Relaxed point defects in LaZnSbO (P4/nmm)

Each is one defect in a periodic cell, named by the atoms that it adds and removes. Nearby atoms may have rearranged, and its site needn't be the most stable one. Unless it was free, the lattice is the bulk crystal's, which may come from another functional.

One O vacancy (La12O11Sb12Zn12, charge +2), loosely relaxed in r2SCAN:
47
Lattice="-4.2273 8.4547 0 0 -4.2273 -9.6045 -8.4547 -8.4547 0" pbc="T T T"
Zn -11.58 -5.275 -9.564
Zn -7.425 -5.244 -9.592
Zn -7.397 -9.484 -9.547
Zn -9.504 -7.359 -9.54
Zn -7.41 -1.034 -9.546
Sb -5.234 -1.034 -7.956
Sb -5.287 3.128 -7.951
Sb -9.532 -9.508 -7.902
Sb -5.283 -5.32 -7.934
Sb -9.499 -5.232 -7.839
Sb -9.513 -1.102 -7.848
La -11.83 -3.19 -6.107
La -7.188 -3.179 -6.115
La -7.395 -7.415 -5.974
La -3.171 -3.184 -5.983
La -7.393 1.044 -5.964
La -3.164 1.039 -5.951
O -9.486 -7.454 -4.771
O -5.315 -7.366 -4.782
O -3.17 -5.282 -4.812
O -7.488 -5.175 -4.822
O -5.284 -3.177 -4.831
O -11.53 -1.137 -4.809
O -7.464 -1.113 -4.805
O -3.167 -1.054 -4.792
O -5.289 1.044 -4.804
O -3.078 3.259 -4.803
O -5.294 5.256 -4.824
La -5.293 -5.246 -3.629
La -1.057 -1.1 -3.622
La -5.301 -1.048 -3.633
La -5.292 3.162 -3.638
La -9.508 -5.5 -3.527
La -9.517 -0.836 -3.515
Sb -7.39 -7.38 -1.664
Sb -7.463 -3.161 -1.698
Sb -3.198 -3.187 -1.696
Sb -3.175 1.043 -1.709
Sb -7.385 1.092 -1.687
Sb -3.071 5.31 -1.738
Zn -3.129 3.188 -0.058
Zn -5.247 5.268 -0.122
Zn -5.321 -3.224 -0.028
Zn -3.18 -1.067 -0.015
Zn -5.277 1.043 -0.002
Zn -1.066 1.046 -0.006
Zn -9.488 1.069 0

One O vacancy (La12O11Sb12Zn12, charge +1, atomic moments summing to 0.3 μB), relaxed in r2SCAN:
47
Lattice="-4.2273 8.4547 0 0 -4.2273 -9.6045 -8.4547 -8.4547 0" pbc="T T T"
Zn -7.398 -9.5 -9.585
Zn -9.505 -7.369 -9.557
Zn -11.59 -5.288 -9.566
Zn -3.175 -5.29 -9.603
Zn -7.416 -1.045 -9.547
Sb -9.521 -9.512 -7.907
Sb -5.289 -5.308 -7.933
Sb -9.497 -5.247 -7.855
Sb -9.533 -1.091 -7.86
Sb -5.253 -1.038 -7.937
Sb -5.282 3.149 -7.93
La -7.393 -7.41 -5.973
La -11.747 -3.181 -6.04
La -7.26 -3.185 -6.04
La -3.162 -3.179 -5.973
La -3.164 1.047 -5.951
La -7.382 1.052 -5.966
O -9.5 -7.431 -4.788
O -5.299 -7.386 -4.796
O -3.163 -5.274 -4.81
O -7.431 -5.23 -4.819
O -5.281 -3.179 -4.817
O -11.582 -1.087 -4.806
O -7.418 -1.064 -4.809
O -3.163 -1.05 -4.797
O -5.283 1.052 -4.796
O -3.113 3.227 -4.8
O -5.29 5.265 -4.803
La -9.505 -5.404 -3.583
La -5.29 -5.265 -3.641
La -1.053 -1.07 -3.629
La -5.293 -1.043 -3.64
La -9.515 -0.927 -3.597
La -5.285 3.172 -3.636
Sb -7.393 -7.397 -1.684
Sb -7.455 -3.18 -1.721
Sb -3.19 -3.185 -1.688
Sb -3.168 1.048 -1.705
Sb -7.4 1.074 -1.687
Sb -3.102 5.305 -1.719
Zn -5.254 5.279 -0.079
Zn -5.324 -3.22 -0.026
Zn -7.417 -1.051 -0.002
Zn -1.061 1.048 -0.008
Zn -9.505 1.058 -0.002
Zn -5.28 1.051 -0.009
Zn -3.146 3.182 -0.034

One Sb vacancy (La12O12Sb11Zn12, charge +3), relaxed in r2SCAN:
47
Lattice="-4.2273 8.4547 0 0 -4.2273 -9.6045 -8.4547 -8.4547 0" pbc="T T T"
Zn -5.264 -7.397 -9.534
Zn -9.172 -7.414 -9.374
Zn -11.606 -5.063 -9.387
Zn -3.191 -1.299 -9.398
Zn -5.609 1.076 -9.382
Sb -9.497 -9.551 -7.932
Sb -9.462 -5.265 -7.926
Sb -5.286 -5.23 -7.938
Sb -9.5 -1.098 -7.926
Sb -5.33 -1.075 -7.947
Sb -5.307 3.226 -7.942
La -7.357 -7.421 -5.966
La -7.402 1.06 -5.988
La -3.182 1.075 -6
La -11.608 -3.171 -5.922
La -7.376 -3.182 -5.936
La -3.187 -3.162 -5.938
O -9.51 -7.406 -4.865
O -5.297 1.067 -4.857
O -7.373 -5.294 -4.822
O -3.173 -5.261 -4.834
O -5.283 -3.174 -4.785
O -11.613 -1.072 -4.775
O -7.379 -1.046 -4.824
O -3.179 -1.011 -4.848
O -9.5 1.041 -4.835
O -3.161 3.199 -4.79
O -5.269 5.292 -4.75
O -9.525 -3.195 -4.738
La -9.477 -5.326 -3.702
La -5.283 -5.284 -3.661
La -9.465 -1.026 -3.689
La -5.286 -1.019 -3.68
La -1.092 -1.005 -3.715
La -5.32 3.15 -3.703
Sb -7.372 -7.567 -1.755
Sb -7.408 1.053 -1.785
Sb -3.179 1.211 -1.767
Sb -7.424 -3.252 -1.708
Sb -3.126 -3.094 -1.725
Zn -7.351 -1.026 -0.06
Zn -5.335 1.044 -0.115
Zn -9.463 1.064 -0.072
Zn -1.046 1.066 -0.139
Zn -7.457 3.138 -0.065
Zn -7.353 -5.409 -0.009
Zn -3.218 -0.935 -0.027

One Sb vacancy (La12O12Sb11Zn12, charge -3), loosely relaxed in r2SCAN:
47
Lattice="-4.2273 8.4547 0 0 -4.2273 -9.6045 -8.4547 -8.4547 0" pbc="T T T"
Zn -7.533 -9.37 -9.539
Zn -7.529 -5.387 -9.511
Zn -9.559 -3.155 -9.491
Zn -5.233 -3.167 -9.501
Zn -1.062 -3.199 -9.473
Zn -7.318 -0.996 -9.461
Zn -3.055 -5.434 -9.419
Sb -9.675 -9.378 -8.017
Sb -5.296 -5.332 -7.899
Sb -5.152 -0.992 -7.925
Sb -9.549 -0.949 -7.916
Sb -9.565 -5.284 -7.847
Sb -5.221 3.166 -7.785
La -7.392 -3.168 -5.95
La -7.391 -7.386 -5.925
La -11.612 -3.164 -5.925
La -3.115 -3.166 -5.939
La -7.36 1.066 -5.947
La -3.142 1.054 -5.941
O -9.498 -7.419 -4.758
O -7.365 -5.263 -4.778
O -9.501 -3.151 -4.762
O -5.267 -3.188 -4.774
O -7.379 -1.023 -4.798
O -3.133 -1.049 -4.767
O -11.612 -1.056 -4.73
O -5.279 1.032 -4.742
O -9.503 1.072 -4.748
O -7.367 3.184 -4.744
O -3.145 3.216 -4.689
O -5.227 5.301 -4.678
La -9.488 -5.258 -3.585
La -5.272 -5.249 -3.584
La -5.273 -1.076 -3.612
La -9.474 -1.021 -3.586
La -1.045 -1.038 -3.565
La -5.268 3.154 -3.568
Sb -7.48 -3.137 -1.677
Sb -7.413 -7.371 -1.613
Sb -2.996 -3.189 -1.62
Sb -3.164 0.872 -1.65
Sb -7.399 1.055 -1.57
Zn -10.517 -3.172 -1.272
Zn -4.591 5.218 -0.787
Zn -3.174 3.217 -0.41
Zn -5.269 -3.144 -0.179
Zn -11.624 -1.244 -0.09

One Sb vacancy (La12O12Sb11Zn12, charge +1), relaxed in r2SCAN:
47
Lattice="-4.2273 8.4547 0 0 -4.2273 -9.6045 -8.4547 -8.4547 0" pbc="T T T"
Zn -7.408 -9.583 -9.536
Zn -5.287 -7.391 -9.54
Zn -7.42 -5.297 -9.546
Zn -3.145 -5.216 -9.538
Zn -7.392 -1.034 -9.543
Sb -9.608 -9.486 -7.975
Sb -9.617 -5.33 -7.979
Sb -5.178 -1.011 -7.992
Sb -5.171 3.141 -7.985
Sb -5.284 -5.254 -7.899
Sb -9.514 -1.08 -7.885
La -7.399 -7.416 -5.977
La -7.368 1.059 -5.999
La -11.621 -3.187 -5.928
La -7.393 -3.183 -5.931
La -3.169 -3.151 -5.942
La -3.173 1.068 -5.919
O -9.509 -7.406 -4.8
O -7.395 -5.283 -4.828
O -3.152 -5.268 -4.826
O -5.284 -3.176 -4.787
O -11.627 -1.069 -4.769
O -7.374 -1.049 -4.821
O -3.171 -1.034 -4.784
O -9.502 1.045 -4.826
O -5.301 1.057 -4.786
O -9.529 -3.188 -4.739
O -3.164 3.213 -4.721
O -5.26 5.288 -4.739
La -5.279 -5.289 -3.662
La -9.483 -1.008 -3.666
La -9.483 -5.301 -3.631
La -5.292 -1.04 -3.624
La -1.07 -1.019 -3.638
La -5.321 3.16 -3.627
Sb -7.384 -7.519 -1.685
Sb -7.398 1.06 -1.67
Sb -3.156 1.177 -1.687
Sb -7.466 -3.236 -1.643
Sb -3.105 -3.114 -1.646
Zn -11.616 -1.394 -0.278
Zn -3.169 3.497 -0.25
Zn -9.734 -3.179 -0.123
Zn -5.056 5.283 -0.132
Zn -9.522 1.048 -0.006
Zn -5.253 1.068 -0.019
Zn -1.051 1.056 -0.007

One Sb vacancy (La12O12Sb11Zn12, charge -1), relaxed in r2SCAN:
47
Lattice="-4.2273 8.4547 0 0 -4.2273 -9.6045 -8.4547 -8.4547 0" pbc="T T T"
Zn -5.276 -7.404 -9.574
Zn -7.435 -9.458 -9.5
Zn -7.446 -5.372 -9.535
Zn -3.119 -5.331 -9.482
Zn -9.547 -3.185 -9.539
Zn -5.244 -3.167 -9.539
Zn -1.03 -3.167 -9.485
Zn -7.355 -0.981 -9.501
Sb -9.607 -9.374 -7.998
Sb -9.608 -5.395 -7.99
Sb -5.195 -0.961 -7.962
Sb -5.175 3.075 -7.975
Sb -5.288 -5.295 -7.871
Sb -9.516 -1.055 -7.857
La -3.153 -3.159 -5.956
La -7.359 1.055 -5.955
La -7.411 -7.415 -5.925
La -11.628 -3.183 -5.919
La -7.394 -3.18 -5.949
La -3.165 1.068 -5.894
O -7.389 -5.27 -4.804
O -3.151 -5.26 -4.798
O -5.277 -3.173 -4.823
O -7.38 -1.046 -4.792
O -3.158 -1.044 -4.778
O -9.507 1.039 -4.774
O -9.508 -7.413 -4.739
O -9.519 -3.182 -4.748
O -11.633 -1.086 -4.719
O -5.293 1.059 -4.737
O -3.163 3.229 -4.685
O -5.266 5.285 -4.731
La -9.481 -5.26 -3.59
La -5.273 -5.263 -3.639
La -5.288 -1.068 -3.612
La -9.479 -1.032 -3.605
La -1.076 -1.048 -3.578
La -5.316 3.183 -3.573
Sb -7.345 -3.216 -1.662
Sb -7.398 -7.431 -1.648
Sb -3.199 -3.139 -1.646
Sb -7.397 1.063 -1.6
Sb -3.147 1.092 -1.628
Zn -10.028 -3.158 -0.822
Zn -4.818 5.265 -0.708
Zn -11.622 -1.287 -0.269
Zn -3.191 3.391 -0.236

One Sb vacancy (La12O12Sb11Zn12, charge -2, atomic moments summing to 0.5 μB), loosely relaxed in r2SCAN:
47
Lattice="-4.2273 8.4547 0 0 -4.2273 -9.6045 -8.4547 -8.4547 0" pbc="T T T"
Zn -7.51 -9.368 -9.51
Zn -7.524 -5.385 -9.535
Zn -3.094 -5.376 -9.45
Zn -9.56 -3.159 -9.491
Zn -5.251 -3.181 -9.538
Zn -1.034 -3.182 -9.482
Zn -7.33 -1.004 -9.481
Sb -9.63 -9.41 -7.958
Sb -9.623 -5.363 -7.943
Sb -5.302 -5.328 -7.902
Sb -9.528 -0.982 -7.897
Sb -5.193 -1.019 -7.907
Sb -5.199 3.111 -7.875
La -7.373 -3.171 -5.965
La -7.389 -7.4 -5.929
La -11.613 -3.184 -5.926
La -3.118 -3.17 -5.93
La -3.145 1.05 -5.902
La -7.355 1.058 -5.943
O -9.493 -7.42 -4.751
O -7.365 -5.263 -4.81
O -9.491 -3.17 -4.799
O -5.259 -3.187 -4.782
O -3.133 -1.054 -4.753
O -7.361 -1.037 -4.797
O -9.497 1.061 -4.762
O -7.354 3.184 -4.762
O -11.611 -1.068 -4.735
O -5.278 1.04 -4.729
O -3.148 3.211 -4.684
O -5.227 5.282 -4.682
La -5.267 -5.257 -3.612
La -9.47 -5.247 -3.599
La -5.272 -1.079 -3.599
La -9.465 -1.037 -3.607
La -1.034 -1.037 -3.569
La -5.275 3.153 -3.559
Sb -7.435 -3.165 -1.671
Sb -7.401 -7.344 -1.635
Sb -3.019 -3.168 -1.624
Sb -3.148 0.982 -1.634
Sb -7.413 1.061 -1.586
Zn -10.566 -3.154 -1.31
Zn -4.681 5.265 -0.591
Zn -11.63 -1.167 -0.182
Zn -3.16 3.268 -0.225
Zn -5.257 -3.157 -0.132

One Sb vacancy (La12O12Sb11Zn12, charge -4, atomic moments summing to 0.4 μB), loosely relaxed in r2SCAN:
47
Lattice="-4.2273 8.4547 0 0 -4.2273 -9.6045 -8.4547 -8.4547 0" pbc="T T T"
Zn -7.551 -9.365 -9.541
Zn -7.549 -5.372 -9.489
Zn -3.048 -5.433 -9.466
Zn -9.556 -3.165 -9.475
Zn -5.209 -3.163 -9.496
Zn -1.035 -3.197 -9.439
Zn -7.273 -0.972 -9.44
Sb -9.583 -9.457 -7.862
Sb -5.29 -5.367 -7.93
Sb -9.539 -0.931 -7.941
Sb -9.578 -5.285 -7.814
Sb -5.16 -1.038 -7.848
Sb -5.229 3.123 -7.798
La -7.399 -7.387 -5.943
La -11.622 -3.167 -5.939
La -7.379 -3.167 -5.945
La -3.117 -3.175 -5.924
La -3.144 1.034 -5.931
La -7.353 1.065 -5.931
O -9.499 -7.418 -4.756
O -5.276 -7.368 -4.751
O -7.359 -5.262 -4.776
O -9.482 -3.142 -4.82
O -11.61 -1.031 -4.756
O -7.369 -1.022 -4.784
O -5.273 -3.193 -4.73
O -3.147 -1.058 -4.731
O -5.269 1.023 -4.719
O -7.374 3.173 -4.739
O -3.156 3.194 -4.727
O -5.256 5.283 -4.718
La -5.275 -5.256 -3.569
La -9.495 -5.247 -3.615
La -5.272 -1.075 -3.579
La -1.028 -1.058 -3.562
La -9.494 -1.033 -3.614
La -5.252 3.178 -3.565
Sb -7.65 -3.127 -1.651
Sb -7.404 -7.347 -1.595
Sb -2.986 -3.208 -1.622
Sb -3.127 0.95 -1.604
Zn -10.628 -3.152 -1.497
Sb -7.39 1.063 -1.546
Zn -4.527 5.247 -1.036
Zn -5.335 -3.163 -0.278
Zn -3.103 3.341 -0.182
Zn -11.606 -1.299 -0.068

One La vacancy (La11O12Sb12Zn12, charge -3), loosely relaxed in r2SCAN:
47
Lattice="-4.2273 8.4547 0 0 -4.2273 -9.6045 -8.4547 -8.4547 0" pbc="T T T"
Zn -7.415 -5.326 -9.6
Zn -9.522 -3.158 -9.59
Zn -7.381 -9.531 -9.483
Zn -5.247 -7.432 -9.539
Zn -3.148 -5.324 -9.544
Zn -1.033 -3.171 -9.537
Sb -5.283 -1.054 -7.986
Sb -9.52 -9.51 -7.882
Sb -9.527 -5.273 -7.934
Sb -5.295 -5.257 -7.917
Sb -5.249 3.157 -7.89
Sb -9.492 -1.095 -7.844
La -7.398 -7.424 -5.981
La -7.416 -3.181 -5.964
La -3.16 -3.151 -5.977
La -7.398 1.054 -5.99
La -3.178 1.104 -5.976
O -9.519 -7.398 -4.865
O -3.207 -5.292 -4.861
O -3.235 -0.996 -4.852
O -7.348 -5.321 -4.839
O -5.293 -3.168 -4.819
O -7.359 -1.027 -4.841
O -5.335 1.048 -4.825
O -9.476 1.059 -4.835
O -7.394 -9.259 -4.656
O -1.335 -3.154 -4.68
O -3.187 2.949 -4.654
O -9.238 -3.186 -4.642
La -5.282 -5.301 -3.69
La -9.577 -5.245 -3.727
La -9.568 -1.105 -3.725
La -1.023 -1.081 -3.748
La -5.299 -1.019 -3.676
La -5.251 3.252 -3.737
Sb -7.414 -7.356 -1.67
Sb -7.329 -3.224 -1.668
Sb -3.226 -3.158 -1.727
Sb -3.125 1.014 -1.668
Sb -7.424 1.052 -1.706
Sb -3.175 5.292 -1.739
Zn -5.281 1.042 -0.069
Zn -5.314 5.318 -0.071
Zn -9.504 -3.187 -0.038
Zn -11.624 -1.049 0
Zn -7.445 3.204 0
Zn -3.125 3.203 -0.012

One Zn vacancy (La12O12Sb12Zn11, charge -2), relaxed in r2SCAN:
47
Lattice="-4.2273 8.4547 0 0 -4.2273 -9.6045 -8.4547 -8.4547 0" pbc="T T T"
Zn -7.26 -9.64 -9.601
Zn -3.178 -5.258 -9.577
Zn -7.553 -1.16 -9.602
Zn -3.154 -1.082 -9.565
Zn -9.478 -7.406 -9.536
Zn -5.319 -7.403 -9.54
Sb -9.47 -9.585 -7.932
Sb -9.505 -5.273 -7.857
Sb -5.31 -5.216 -7.94
Sb -9.515 -1.074 -7.859
Sb -5.309 -1.069 -7.943
Sb -5.25 3.187 -7.946
La -7.386 -7.408 -5.981
La -11.6 -3.192 -5.958
La -7.403 -3.177 -5.975
La -3.166 -3.171 -5.957
La -3.141 1.044 -5.986
La -7.414 1.057 -5.989
O -9.518 -7.433 -4.803
O -5.287 -7.393 -4.81
O -7.391 -5.269 -4.805
O -3.167 -5.263 -4.82
O -9.507 -3.193 -4.778
O -5.291 -3.165 -4.794
O -11.62 -1.056 -4.802
O -7.392 -1.034 -4.814
O -3.159 -1.045 -4.811
O -5.286 1.049 -4.843
O -3.16 3.163 -4.802
O -5.288 5.266 -4.777
La -9.501 -5.299 -3.631
La -5.299 -5.271 -3.635
La -9.514 -1.038 -3.634
La -5.3 -1.026 -3.647
La -1.046 -1.044 -3.625
La -5.294 3.155 -3.648
Sb -7.305 -7.409 -1.74
Sb -7.398 -3.172 -1.65
Sb -3.196 -3.172 -1.663
Sb -7.49 1.065 -1.743
Sb -3.175 1.057 -1.709
Sb -3.143 5.275 -1.659
Zn -0.978 1.02 -0.12
Zn -5.369 1.084 -0.118
Zn -11.468 -0.953 -0.001
Zn -7.537 -0.933 0.001
Zn -5.283 5.281 -0.01

One interstitial O atom (La12O13Sb12Zn12, charge -2), relaxed in r2SCAN:
49
Lattice="-4.2273 8.4547 0 0 -4.2273 -9.6045 -8.4547 -8.4547 0" pbc="T T T"
Zn -11.634 -5.377 -9.576
Zn -5.331 -3.053 -9.603
Zn -7.415 -0.974 -9.592
Zn -3.166 -5.263 -9.533
Zn -3.217 -1.093 -9.539
Zn -5.291 1.041 -9.513
Zn -9.469 -3.198 -9.246
Sb -9.492 -5.855 -8.136
Sb -9.515 -0.519 -8.089
Sb -9.49 -9.648 -7.946
Sb -5.327 -5.136 -7.915
Sb -5.321 -1.021 -7.842
Sb -5.28 3.12 -7.848
O -9.458 -3.208 -7.247
La -11.407 -3.174 -6.019
La -3.172 -3.167 -5.979
La -7.575 -3.15 -5.957
La -3.13 1.032 -5.959
La -7.382 -7.396 -5.934
La -7.436 1.065 -5.941
O -7.441 -5.29 -4.798
O -3.172 -5.261 -4.805
O -5.243 -3.158 -4.785
O -1.088 -3.179 -4.839
O -11.58 -1.04 -4.798
O -7.442 -0.994 -4.786
O -3.151 -1.04 -4.822
O -5.288 1.04 -4.791
O -3.104 3.15 -4.828
O -9.504 -7.434 -4.747
O -5.291 -7.364 -4.744
O -9.539 -3.179 -4.538
La -5.297 -1.052 -3.674
La -1.039 -1.1 -3.679
La -5.264 3.203 -3.719
La -9.521 -5.327 -3.556
La -5.302 -5.225 -3.649
La -9.528 -1.01 -3.552
Sb -7.381 -3.162 -1.848
Sb -3.075 -3.108 -1.729
Sb -3.183 1.04 -1.671
Sb -3.307 5.203 -1.739
Sb -7.294 -7.422 -1.573
Sb -7.477 1.111 -1.622
Zn -9.532 -3.523 -0.289
Zn -5.287 -2.837 -0.228
Zn -7.36 -5.232 -0.011
Zn -7.414 -1.074 -0.048
Zn -1.025 0.921 -0.005

One interstitial Sb atom (La12O12Sb13Zn12, charge +1), relaxed in r2SCAN:
49
Lattice="-4.2273 8.4547 0 0 -4.2273 -9.6045 -8.4547 -8.4547 0" pbc="T T T"
Zn -7.344 -9.641 -9.565
Zn -7.377 -5.175 -9.554
Zn -3.221 -5.152 -9.598
Zn -7.435 -1.169 -9.55
Zn -5.258 -7.391 -9.08
Zn -9.275 -7.395 -8.826
Zn -5.527 1.069 -8.844
Sb -9.516 -5.064 -7.865
Sb -5.286 -5.095 -7.858
Sb -5.267 -1.271 -7.888
Sb -5.359 3.404 -7.853
Sb -9.465 -9.726 -7.836
Sb -9.501 -1.213 -7.825
La -7.348 -7.402 -6.055
La -3.206 1.053 -6.086
La -7.407 1.053 -6.027
La -11.619 -3.174 -5.947
La -7.372 -3.177 -5.945
La -3.2 -3.187 -5.941
O -9.514 -7.404 -5.04
O -5.282 -7.382 -4.914
O -7.345 -5.299 -4.852
O -3.219 -1.015 -4.886
O -5.306 1.033 -4.947
O -3.183 3.152 -4.88
O -7.378 -9.491 -4.846
O -3.197 -5.294 -4.829
O -9.488 -3.18 -4.821
O -1.082 -3.179 -4.829
O -7.368 -1.027 -4.837
O -5.284 -3.175 -4.747
La -1.085 -0.997 -3.857
La -9.489 -5.36 -3.839
La -9.491 -1.027 -3.775
La -5.313 3.128 -3.777
La -5.288 -5.309 -3.691
La -5.288 -1.023 -3.72
Sb -7.399 -7.437 -1.808
Sb -7.41 1.046 -1.793
Sb -3.158 1.065 -1.842
Sb -10.176 -3.271 -1.555
Sb -3.429 -3.177 -1.553
Sb -4.606 5.383 -1.572
Sb -7.119 -3.175 -1.536
Zn -9.521 1.055 -0.182
Zn -5.269 1.072 -0.228
Zn -1.059 1.086 -0.22
Zn -11.686 -1.035 -0.054
Zn -3.114 3.146 -0.106

One interstitial Sb atom (La12O12Sb13Zn12, charge +3), loosely relaxed in r2SCAN:
49
Lattice="-4.2273 8.4547 0 0 -4.2273 -9.6045 -8.4547 -8.4547 0" pbc="T T T"
Zn -5.275 -7.428 -9.501
Zn -11.604 -4.279 -9.293
Sb -3.186 1.462 -8.667
Sb -5.404 3.381 -8.159
Sb -9.571 -9.521 -8.126
Sb -9.375 -5.151 -8.125
Sb -5.254 -1.032 -8.08
Sb -5.3 -5.209 -7.996
Sb -9.495 -1.105 -7.927
La -7.394 1.01 -6.058
La -7.407 -7.471 -6.017
La -7.391 -3.194 -6.026
La -3.171 -3.171 -5.991
La -11.613 -3.215 -5.948
La -3.149 0.985 -5.662
O -3.164 -5.297 -4.95
O -7.402 -5.318 -4.938
O -5.303 -3.203 -4.922
O -11.614 -1.104 -4.85
O -7.399 -1.082 -4.906
O -9.517 0.982 -4.939
O -5.359 1.019 -4.854
O -9.44 -7.47 -4.77
O -9.501 -3.215 -4.82
O -3.158 -1.149 -4.774
O -3.156 3.199 -4.754
O -5.276 5.242 -4.822
La -5.288 -5.344 -3.823
La -9.441 -5.293 -3.683
La -9.49 -1.085 -3.723
La -5.353 -1.121 -3.715
La -5.361 3.142 -3.696
La -1.015 -1.143 -3.635
Sb -7.339 -7.372 -1.955
Sb -3.255 0.886 -1.957
Sb -3.388 -3.309 -1.853
Sb -7.379 1.026 -1.891
Sb -7.185 -3.275 -1.845
Sb -3.168 5.181 -1.815
Zn -1.123 1.17 -0.431
Zn -9.203 -3.277 -0.315
Zn -7.281 -1.099 -0.255
Zn -9.412 1.219 -0.255
Zn -3.224 2.865 -0.251
Zn -5.603 5.158 -0.324
Zn -3.312 -1.14 -0.224
Zn -5.319 1.04 -0.181
Zn -7.316 -5.332 -0.054
Zn -7.445 3.084 -0.072

One interstitial Sb atom (La12O12Sb13Zn12, charge -1), loosely relaxed in r2SCAN:
49
Lattice="-4.2273 8.4547 0 0 -4.2273 -9.6045 -8.4547 -8.4547 0" pbc="T T T"
Zn -7.445 -1.067 -9.585
Zn -7.314 -9.397 -9.55
Zn -5.237 -7.406 -9.48
Zn -7.351 -5.261 -9.491
Zn -11.599 -5.223 -9.534
Zn -3.029 -5.248 -9.423
Zn -9.468 -3.105 -9.437
Sb -0.998 -3.746 -8.064
Sb -5.203 -1.273 -8.08
Sb -5.134 1.909 -8.132
Sb -9.537 -9.116 -8.048
Sb -5.204 -5.325 -7.828
Sb -9.501 -5.198 -7.822
Sb -9.493 -1.022 -7.807
La -7.351 -3.149 -5.991
La -7.36 -7.377 -5.936
La -7.351 1.053 -5.92
La -11.587 -3.098 -5.779
La -3.138 -3.086 -5.816
La -3.111 1.057 -5.789
O -7.342 -5.237 -4.82
O -9.399 -3.142 -4.782
O -5.312 -3.126 -4.805
O -7.352 -1.034 -4.801
O -9.487 1.075 -4.804
O -7.334 3.191 -4.821
O -3.148 3.208 -4.782
O -7.351 -9.414 -4.732
O -9.416 -7.384 -4.708
O -3.131 -1.023 -4.688
O -5.28 1.05 -4.73
O -5.257 5.345 -4.643
La -5.258 -5.254 -3.673
La -9.431 -5.229 -3.638
La -9.437 -0.997 -3.638
La -5.305 -1.038 -3.599
La -5.278 3.182 -3.613
La -1.003 -0.997 -3.498
Sb -11.469 -3.11 -1.875
Sb -3.221 1.026 -1.803
Sb -7.162 -7.319 -1.719
Sb -3.318 -3.18 -1.742
Sb -7.301 -3.106 -1.673
Sb -7.421 1.037 -1.654
Zn -0.992 1.681 -0.644
Zn -5.251 4.76 -0.642
Zn -3.116 3.224 -0.18
Zn -9.486 -2.844 -0.12
Zn -5.231 0.826 -0.053

One interstitial Sb atom (La12O12Sb13Zn12, charge -3), loosely relaxed in r2SCAN:
49
Lattice="-4.2273 8.4547 0 0 -4.2273 -9.6045 -8.4547 -8.4547 0" pbc="T T T"
Zn -7.742 -9.376 -9.599
Zn -5.25 -7.426 -9.542
Zn -7.361 -5.269 -9.48
Zn -3.045 -5.299 -9.469
Zn -5.214 -3.342 -9.528
Zn -9.525 -3.098 -9.532
Zn -7.489 -1.096 -9.484
Sb -0.919 -3.321 -8.136
Sb -5.122 2.26 -8.103
Sb -5.217 -1.202 -7.996
Sb -9.529 -5.18 -7.853
Sb -9.712 -1.041 -7.912
Sb -9.717 -8.845 -7.776
Sb -5.209 -5.373 -7.827
La -7.341 -3.187 -6.014
La -7.329 1.015 -5.982
La -7.394 -7.399 -5.898
La -3.101 -3.107 -5.831
La -11.578 -3.167 -5.742
La -3.144 1.1 -5.691
O -7.321 -1.065 -4.866
O -9.425 1.033 -4.86
O -7.301 -5.251 -4.822
O -9.369 -3.175 -4.799
O -5.286 -3.168 -4.819
O -11.584 -1.013 -4.777
O -7.311 3.158 -4.834
O -3.138 -1.053 -4.666
O -5.33 1.025 -4.694
O -3.161 3.195 -4.657
O -9.43 -7.375 -4.602
O -5.264 5.296 -4.637
La -5.225 -5.298 -3.71
La -9.398 -1.047 -3.68
La -5.294 -1.08 -3.613
La -5.304 3.154 -3.561
La -9.364 -5.237 -3.52
La -0.99 -1.009 -3.481
Sb -7.016 -7.501 -1.923
Sb -11.491 -3.124 -1.872
Sb -3.247 -3.257 -1.719
Sb -7.281 -3.105 -1.705
Sb -3.248 0.918 -1.74
Sb -7.348 1.032 -1.624
Zn -9.318 -6.794 -0.933
Zn -5.19 4.769 -0.441
Zn -9.483 -2.866 -0.157
Zn -2.899 3.211 -0.231
Zn -11.626 -0.928 -0.05

One interstitial Sb atom (La12O12Sb13Zn12, charge +2, atomic moments summing to 0.5 μB), loosely relaxed in r2SCAN:
49
Lattice="-4.2273 8.4547 0 0 -4.2273 -9.6045 -8.4547 -8.4547 0" pbc="T T T"
Zn -5.268 -7.448 -9.565
Zn -11.629 -4.058 -9.095
Sb -3.2 1.8 -8.766
Sb -9.557 -9.512 -8.078
Sb -9.282 -5.099 -8.088
Sb -5.521 3.418 -8.116
Sb -5.293 -5.261 -8.027
Sb -5.265 -1.067 -8.041
Sb -9.492 -1.087 -7.938
La -7.395 1.002 -6.059
La -7.399 -7.482 -6.027
La -7.384 -3.195 -6.021
La -3.176 -3.18 -5.993
La -11.613 -3.206 -5.944
La -3.152 0.947 -5.794
O -3.169 -5.316 -4.953
O -7.395 -5.336 -4.937
O -5.303 -3.218 -4.913
O -11.616 -1.097 -4.85
O -7.389 -1.085 -4.894
O -9.514 0.98 -4.932
O -5.34 0.997 -4.889
O -9.456 -7.487 -4.818
O -9.49 -3.223 -4.824
O -3.166 -1.146 -4.788
O -3.157 3.156 -4.838
O -5.288 5.234 -4.829
La -5.292 -5.355 -3.8
La -9.455 -5.332 -3.721
La -9.489 -1.094 -3.729
La -5.342 -1.128 -3.712
La -5.338 3.113 -3.737
La -1.029 -1.143 -3.647
Sb -7.362 -7.428 -1.924
Sb -7.239 -3.3 -1.853
Sb -3.327 -3.333 -1.874
Sb -3.263 0.926 -1.936
Sb -7.365 1.034 -1.887
Sb -3.155 5.128 -1.831
Zn -1.146 1.198 -0.385
Zn -3.31 -1.172 -0.292
Zn -7.273 -1.125 -0.303
Zn -9.406 1.219 -0.252
Zn -5.537 5.068 -0.311
Zn -9.231 -3.302 -0.243
Zn -3.22 2.916 -0.186
Zn -5.317 1.049 -0.129
Zn -7.344 -5.381 -0.009
Zn -7.427 3.067 -0.049
